Relaxed crystal structures

NbMoTe (P4/nmm), relaxed in vdW-DF-cx:
{"group": "P4/nmm", "origin": 2, "cell": {"a": 3.342, "c": 10.872}, "sites": [["Mo", "2c", 0.25, 0.25, 0.0692], ["Nb", "2c", 0.25, 0.25, 0.7954], ["Te", "2c", 0.25, 0.25, 0.3548]]}

TaNb2Te2 (I4/mmm), relaxed in r2SCAN+rVV10:
{"group": "I4/mmm", "cell": {"a": 3.489, "c": 18.441}, "sites": [["Ta", "2a", 0, 0, 0], ["Nb", "4e", 0, 0, 0.4178], ["Te", "4e", 0, 0, 0.1625]]}

Nb3HTe2 (Imm2), relaxed in r2SCAN+rVV10:
{"group": "Imm2", "cell": {"a": 3.536, "b": 3.537, "c": 18.601}, "sites": [["Nb", "2a", 0, 0, 0], ["Nb", "2a", 0, 0, 0.5837], ["Nb", "2a", 0, 0, 0.4183], ["Te", "2a", 0, 0, 0.1664], ["Te", "2a", 0, 0, 0.8407], ["H", "2b", 0, 0.5, 0.041]]}

Nb4HTe2 (P-4m2), relaxed in r2SCAN+rVV10:
{"group": "P-4m2", "cell": {"a": 3.493, "c": 10.861}, "sites": [["Nb", "2g", 0, 0.5, 0.076], ["Nb", "2g", 0, 0.5, 0.7776], ["Te", "2g", 0, 0.5, 0.3538], ["H", "1a", 0, 0, 0]]}

NbTeSe (P3m1), relaxed in r2SCAN+rVV10:
{"group": "P3m1", "cell": {"a": 3.589, "c": 6.583}, "sites": [["Nb", "1a", 0, 0, 0], ["Se", "1b", "1/3", "2/3", 0.2395], ["Te", "1c", "2/3", "1/3", 0.7137]]}

Nb2MoTe2 (I4/mmm), relaxed in vdW-DF-cx:
{"group": "I4/mmm", "cell": {"a": 3.462, "c": 17.964}, "sites": [["Mo", "2a", 0, 0, 0], ["Nb", "4e", 0, 0, 0.4224], ["Te", "4e", 0, 0, 0.1635]]}

HfNb2Te2 (P4/mmm), relaxed in r2SCAN+rVV10:
{"group": "P4/mmm", "cell": {"a": 3.576, "c": 18.177}, "sites": [["Nb", "1a", 0, 0, 0], ["Nb", "2h", 0.5, 0.5, 0.0828], ["Te", "2g", 0, 0, 0.1614], ["Nb", "1d", 0.5, 0.5, 0.5], ["Hf", "2g", 0, 0, 0.4124], ["Te", "2h", 0.5, 0.5, 0.3338]]}

Nb5VTe4 (P4/mmm), relaxed in r2SCAN+rVV10:
{"group": "P4/mmm", "cell": {"a": 3.478, "c": 18.25}, "sites": [["Nb", "1a", 0, 0, 0], ["Nb", "2h", 0.5, 0.5, 0.0823], ["Te", "2g", 0, 0, 0.1644], ["V", "1d", 0.5, 0.5, 0.5], ["Nb", "2g", 0, 0, 0.4231], ["Te", "2h", 0.5, 0.5, 0.3421]]}

TaNb5Te4 (P4/mmm), relaxed in r2SCAN+rVV10:
{"group": "P4/mmm", "cell": {"a": 3.495, "c": 18.441}, "sites": [["Nb", "1a", 0, 0, 0], ["Nb", "2h", 0.5, 0.5, 0.0813], ["Te", "2g", 0, 0, 0.1621], ["Ta", "1d", 0.5, 0.5, 0.5], ["Nb", "2g", 0, 0, 0.4182], ["Te", "2h", 0.5, 0.5, 0.3377]]}

TaNb5Te4 (Cmmm), relaxed in r2SCAN+rVV10:
{"group": "Cmmm", "cell": {"a": 4.942, "b": 18.443, "c": 4.943}, "sites": [["Ta", "2a", 0, 0, 0], ["Nb", "2c", 0.5, 0, 0.5], ["Nb", "4i", 0, 0.4182, 0], ["Nb", "4j", 0, 0.0819, 0.5], ["Te", "4i", 0, 0.1622, 0], ["Te", "4j", 0, 0.3378, 0.5]]}

TaNb5Te4 (P4mm), relaxed in r2SCAN+rVV10:
{"group": "P4mm", "cell": {"a": 3.499, "c": 18.438}, "sites": [["Nb", "1a", 0, 0, 0], ["Nb", "1b", 0.5, 0.5, 0.0812], ["Nb", "1b", 0.5, 0.5, 0.9188], ["Te", "1a", 0, 0, 0.1619], ["Te", "1a", 0, 0, 0.8381], ["Nb", "1b", 0.5, 0.5, 0.4998], ["Ta", "1a", 0, 0, 0.42], ["Nb", "1a", 0, 0, 0.581], ["Te", "1b", 0.5, 0.5, 0.3381], ["Te", "1b", 0.5, 0.5, 0.662]]}
